Relaxed structures: AlAs0.25Sb0.75/Hg0.375Zn0.625Te on GaSb(110)

Each layer is strained to the substrate's lattice, and an alloy is one quasirandom cell.

Bulk Hg0.375Zn0.625Te, strained in its (110) plane (Hg0.375Zn0.625Te), relaxed in r2SCAN+rVV10:
{"group": "Pm", "cell": {"a": 8.639, "b": 9.008, "c": 12.218, "beta": 90.0}, "sites": [["Hg", "1a", 0.0093, 0, 0.4929], ["Hg", "1b", 0.0024, 0.5, 0.0015], ["Hg", "1b", 0.0091, 0.5, 0.492], ["Hg", "1b", 0.4918, 0.5, 0.4913], ["Hg", "2c", 0.7446, 0.245, 0.7533], ["Te", "1a", 0.2499, 0, 0.127], ["Te", "1a", 0.264, 0, 0.6335], ["Te", "1a", 0.7385, 0, 0.6156], ["Te", "1a", 0.7495, 0, 0.1228], ["Te", "1b", 0.2504, 0.5, 0.6443], ["Te", "1b", 0.2628, 0.5, 0.1368], ["Te", "1b", 0.737, 0.5, 0.1324], ["Te", "1b", 0.7505, 0.5, 0.6263], ["Te", "2c", 0.0007, 0.25, 0.358], ["Te", "2c", 0.0116, 0.2365, 0.8795], ["Te", "2c", 0.4881, 0.25, 0.8903], ["Te", "2c", 0.498, 0.2369, 0.3692], ["Zn", "1a", 0.0028, 0, 0.0034], ["Zn", "1a", 0.4934, 0, 0.4939], ["Zn", "1a", 0.4969, 0, 0.0033], ["Zn", "1b", 0.4966, 0.5, 0.0032], ["Zn", "2c", 0.2546, 0.2459, 0.2434], ["Zn", "2c", 0.2557, 0.2459, 0.7534], ["Zn", "2c", 0.7443, 0.2461, 0.2429]]}

A superlattice of the two layers (32 Al, 8 As, 12 Hg, 24 Sb, 32 Te and 20 Zn atoms), relaxed in r2SCAN:
128
Lattice="8.6394 0 0 0 12.218 0 0 0 34.9837" pbc="T T T"
Sb 6.5 4.576 0.963
Sb 6.498 10.773 0.999
Al 4.225 12.153 1.012
Al 0.091 0.028 1.126
Al 0.068 6.096 1.08
Al 4.247 6.055 1.086
As 2.141 10.806 1.07
As 2.137 4.737 1.221
As 0.066 1.583 3.092
Sb 4.285 1.604 3.071
Al 6.604 2.992 3.102
Al 2.068 3.115 3.094
Sb 0.048 7.785 3.127
Sb 4.273 7.784 3.103
Al 6.481 9.246 3.132
Al 2.16 9.433 3.153
Al 0.126 0.113 5.139
Al 4.194 0.034 5.224
Sb 6.501 4.638 5.221
Al 4.308 6.191 5.217
As 2.141 10.826 5.248
Sb 2.149 4.644 5.276
Al 0.02 6.213 5.253
Sb 6.497 10.841 5.25
Sb 0.057 1.601 7.369
Sb 4.267 1.594 7.387
Al 6.483 3.085 7.383
Sb 0.056 7.773 7.389
Sb 4.269 7.765 7.371
Al 6.493 9.256 7.397
Al 2.147 9.441 7.371
Al 2.16 3.219 7.506
Al 4.212 0 9.509
As 2.145 4.661 9.524
Sb 6.498 4.656 9.53
Al 0.121 6.131 9.481
Al 4.202 6.111 9.484
As 2.14 10.82 9.502
Sb 6.502 10.825 9.53
Al 0.111 0.09 9.562
As 0.075 1.608 11.547
Al 2.07 3.145 11.512
Sb 4.277 1.621 11.606
Al 6.602 2.996 11.63
Sb 0.067 7.749 11.587
Sb 4.261 7.767 11.559
Al 6.489 9.208 11.617
Al 2.158 9.423 11.595
Al 0.12 0.124 13.564
Al 4.204 0.049 13.745
Sb 2.154 4.635 13.729
Al 0.01 6.194 13.729
Al 4.316 6.164 13.657
As 2.144 10.852 13.673
Sb 6.5 10.87 13.7
Sb 6.493 4.625 13.773
Sb 0.019 1.63 15.747
Sb 4.315 7.82 15.716
Al 2.166 9.376 15.717
Sb 0.01 7.849 15.771
Al 6.477 9.315 15.848
Al 2.213 3.072 15.883
Al 6.438 3.051 15.934
Sb 4.308 1.473 15.988
Hg 8.596 6.244 17.938
Hg 8.635 0.085 17.962
Hg 4.354 6.304 17.955
Te 2.168 4.481 18.082
Te 2.243 10.547 18.137
Zn 4.325 12.166 18.1
Te 6.466 4.369 18.239
Te 6.399 10.54 18.186
Te 4.421 1.228 20.42
Hg 2.193 2.881 20.384
Te 8.638 7.694 20.361
Zn 2.201 9.103 20.43
Zn 6.451 9.101 20.432
Te 8.528 1.341 20.508
Zn 6.433 2.894 20.465
Te 4.333 7.58 20.494
Te 2.243 4.581 22.597
Hg 8.538 6.081 22.638
Te 6.479 10.541 22.645
Te 2.159 10.596 22.64
Te 6.338 4.37 22.668
Zn 4.352 6.079 22.651
Zn 4.345 12.055 22.66
Zn 8.612 12.059 22.654
Te 8.543 1.358 24.789
Hg 2.204 2.93 24.825
Te 4.327 7.59 24.798
Te 4.41 1.232 24.9
Zn 6.43 2.891 24.87
Te 8.634 7.72 24.899
Zn 2.202 9.139 24.871
Zn 6.441 9.12 24.866
Te 6.467 4.24 27.147
Te 6.374 10.444 27.142
Zn 4.344 12.059 27.141
Te 2.147 4.438 27.162
Hg 4.37 6.107 27.184
Hg 8.557 6.094 27.162
Te 2.266 10.485 27.167
Hg 8.624 12.11 27.181
Te 4.429 1.212 29.393
Zn 6.428 2.903 29.421
Te 8.631 7.749 29.408
Zn 6.443 9.162 29.433
Hg 2.211 2.882 29.462
Zn 2.21 9.145 29.467
Te 8.53 1.351 29.579
Te 4.342 7.615 29.552
Te 6.344 4.39 31.61
Hg 8.564 6.071 31.627
Zn 4.339 12.05 31.64
Te 2.26 4.571 31.672
Zn 4.344 6.102 31.699
Te 6.478 10.526 31.689
Te 2.161 10.58 31.712
Zn 8.618 12.05 31.718
Te 4.35 1.391 33.782
Te 8.615 1.425 33.846
Zn 6.47 2.995 33.876
Te 4.28 7.614 33.893
Te 0.047 7.684 33.95
Zn 6.477 9.154 33.968
Hg 2.182 3.225 34.135
Zn 2.167 9.314 34.088
